Relaxed structures: F-43m BeTe(110) on I4/mmm Bi2O2Se(103)

3 cells of BeTe(110) on 2 of Bi2O2Se(103), with [1-10] along [010]; the film is strained by −0.3% and −2.7% in the plane and +0.7% along its normal. The learned potential PET-MAD placed the film on the substrate, for up to three pairs of terminations. DFT then relaxed up to 6 Å on each side of the interface, with the rest of the substrate held and the rest of the film rigid, and the same atoms of each slab alone.

The interface (30 Be, 32 Bi, 32 O, 16 Se and 30 Te atoms), relaxed in r2SCAN+rVV10:
140
Lattice="3.8845 0 0 0 16.8887 0 0 0 56" pbc="T T F"
O 1.914 6.685 7.312
O 3.856 15.13 7.312
Bi 1.919 4.446 7.842
Bi 3.861 12.89 7.842
Se 3.872 1.992 8.106
Bi 3.804 7.522 8.146
Se 1.93 10.436 8.106
Bi 1.862 15.966 8.146
O 3.864 5.377 8.651
O 1.922 13.822 8.651
O 1.933 4.138 10.036
O 3.875 12.583 10.036
Bi 1.938 1.848 10.44
Bi 3.88 10.293 10.44
Se 1.968 7.634 10.67
Se 0.026 16.078 10.67
Bi 3.873 4.982 10.99
Bi 1.931 13.427 10.99
O 3.877 2.798 11.458
O 1.934 11.242 11.458
O 1.942 1.405 12.822
O 0 9.85 12.822
Bi 0 7.597 13.357
Bi 1.942 16.041 13.357
Se 1.942 4.957 13.524
Se 0 13.402 13.524
Bi 0 2.318 13.692
Bi 1.942 10.763 13.692
O 0 0.065 14.227
O 1.942 8.509 14.227
O 0 7.169 15.633
O 1.942 15.614 15.633
Bi 0 4.916 16.169
Bi 1.942 13.361 16.169
Se 1.942 2.277 16.336
Se 0 10.721 16.336
Bi 1.942 8.082 16.503
Bi 0 16.527 16.503
O 1.942 5.829 17.039
O 0 14.274 17.039
O 0 4.489 18.445
O 1.942 12.933 18.445
Bi 0 2.236 18.98
Bi 1.942 10.68 18.98
Se 0 8.041 19.148
Se 1.942 16.485 19.148
Bi 1.942 5.402 19.315
Bi 0 13.846 19.315
O 1.942 3.149 19.851
O 0 11.593 19.851
O 0 1.809 21.256
O 1.942 10.253 21.256
Bi 1.942 8 21.792
Bi 0 16.444 21.792
Se 0 5.361 21.959
Se 1.942 13.805 21.959
Bi 1.942 2.721 22.127
Bi 0 11.166 22.127
O 1.942 0.469 22.662
O 0 8.913 22.662
O 3.884 15.915 23.988
O 1.954 7.635 24.098
Bi 0.061 13.76 24.512
Bi 1.983 5.363 24.813
Se 1.966 11.024 24.765
Bi 3.874 8.588 24.88
Se 3.649 2.781 24.989
Bi 2.009 16.875 24.992
O 1.99 14.596 25.41
O 0 6.338 25.628
O 0.105 13.385 26.86
O 1.908 4.818 27.04
Se 3.833 16.765 27.217
Bi 1.923 2.636 27.448
Bi 0.17 11.259 27.559
Bi 2.048 14.333 27.627
Bi 0.116 6.038 27.966
Se 2.095 8.21 28.181
O 2.104 12.149 28.171
O 3.572 3.009 28.755
Be 3.402 3.462 30.205
Be 2.446 8.98 30.337
Te 0.521 10.429 30.512
Te 1.027 16.202 30.498
Te 1.382 4.912 30.603
Be 2.959 15.075 31.152
Te 3.035 2.064 32.415
Te 2.86 7.667 32.455
Be 0.807 11.809 32.501
Be 1.079 0.657 32.563
Be 0.966 6.24 32.558
Te 2.785 13.229 32.563
Be 2.923 3.398 34.468
Te 0.967 4.833 34.526
Be 2.883 9.022 34.479
Te 0.936 10.452 34.51
Te 0.959 16.106 34.525
Be 2.884 14.678 34.55
Be 0.954 0.589 36.514
Te 2.897 2.022 36.513
Be 0.954 6.219 36.514
Te 2.897 7.651 36.513
Be 0.954 11.849 36.514
Te 2.897 13.281 36.513
Be 2.896 3.404 38.523
Te 0.954 4.837 38.522
Be 2.896 9.034 38.523
Te 0.954 10.466 38.522
Be 2.896 14.663 38.523
Te 0.954 16.096 38.522
Be 0.954 0.589 40.532
Te 2.897 2.022 40.531
Be 0.954 6.219 40.532
Te 2.897 7.651 40.531
Be 0.954 11.849 40.532
Te 2.897 13.281 40.531
Be 2.896 3.404 42.541
Te 0.954 4.837 42.54
Be 2.896 9.034 42.541
Te 0.954 10.466 42.54
Be 2.896 14.663 42.541
Te 0.954 16.096 42.54
Be 0.955 0.603 44.52
Te 2.898 2.035 44.549
Be 0.955 6.233 44.52
Te 2.898 7.665 44.549
Be 0.955 11.863 44.52
Te 2.898 13.294 44.549
Te 0.956 4.838 46.517
Te 0.956 10.467 46.517
Te 0.956 16.097 46.517
Be 2.898 3.395 46.611
Be 2.898 9.025 46.611
Be 2.898 14.654 46.611
Be 0.955 1.014 48.051
Be 0.955 6.644 48.051
Be 0.955 12.273 48.051
Te 2.898 2.147 48.714
Te 2.898 7.776 48.714
Te 2.898 13.406 48.714

The strained slab of F-43m BeTe(110) alone (30 Be and 30 Te atoms), relaxed in r2SCAN+rVV10:
60
Lattice="3.8845 0 0 0 16.8887 0 0 0 32" pbc="T T F"
Te 0.959 4.94 6.814
Te 0.961 10.568 6.815
Te 0.96 16.198 6.812
Be 2.901 3.806 7.476
Be 2.902 9.435 7.479
Be 2.901 15.065 7.476
Be 0.96 0.558 8.914
Be 0.96 6.187 8.918
Be 0.961 11.818 8.914
Te 2.904 2.001 9.007
Te 2.902 7.63 9.01
Te 2.903 13.26 9.007
Be 2.902 3.392 11.006
Te 0.96 4.824 10.976
Be 2.902 9.023 11.008
Te 0.961 10.455 10.976
Be 2.903 14.651 11.006
Te 0.96 16.084 10.976
Be 0.959 0.565 12.988
Te 2.901 1.998 12.987
Be 0.959 6.195 12.988
Te 2.901 7.627 12.987
Be 0.959 11.824 12.988
Te 2.901 13.257 12.987
Be 2.901 3.38 14.997
Te 0.959 4.812 14.996
Be 2.901 9.009 14.997
Te 0.959 10.442 14.996
Be 2.901 14.639 14.997
Te 0.959 16.071 14.996
Be 0.959 0.565 17.006
Te 2.901 1.998 17.005
Be 0.959 6.195 17.006
Te 2.901 7.627 17.005
Be 0.959 11.824 17.006
Te 2.901 13.257 17.005
Be 2.901 3.38 19.015
Te 0.959 4.812 19.014
Be 2.901 9.009 19.015
Te 0.959 10.442 19.014
Be 2.901 14.639 19.015
Te 0.959 16.071 19.014
Be 0.96 0.579 20.994
Te 2.902 2.011 21.023
Be 0.96 6.209 20.994
Te 2.902 7.64 21.023
Be 0.96 11.838 20.994
Te 2.902 13.27 21.023
Te 0.961 4.813 22.991
Te 0.961 10.443 22.991
Te 0.961 16.072 22.991
Be 2.902 3.371 23.085
Be 2.902 9.001 23.085
Be 2.902 14.63 23.085
Be 0.959 0.99 24.525
Be 0.959 6.619 24.525
Be 0.959 12.249 24.525
Te 2.902 2.122 25.188
Te 2.902 7.752 25.188
Te 2.902 13.381 25.188
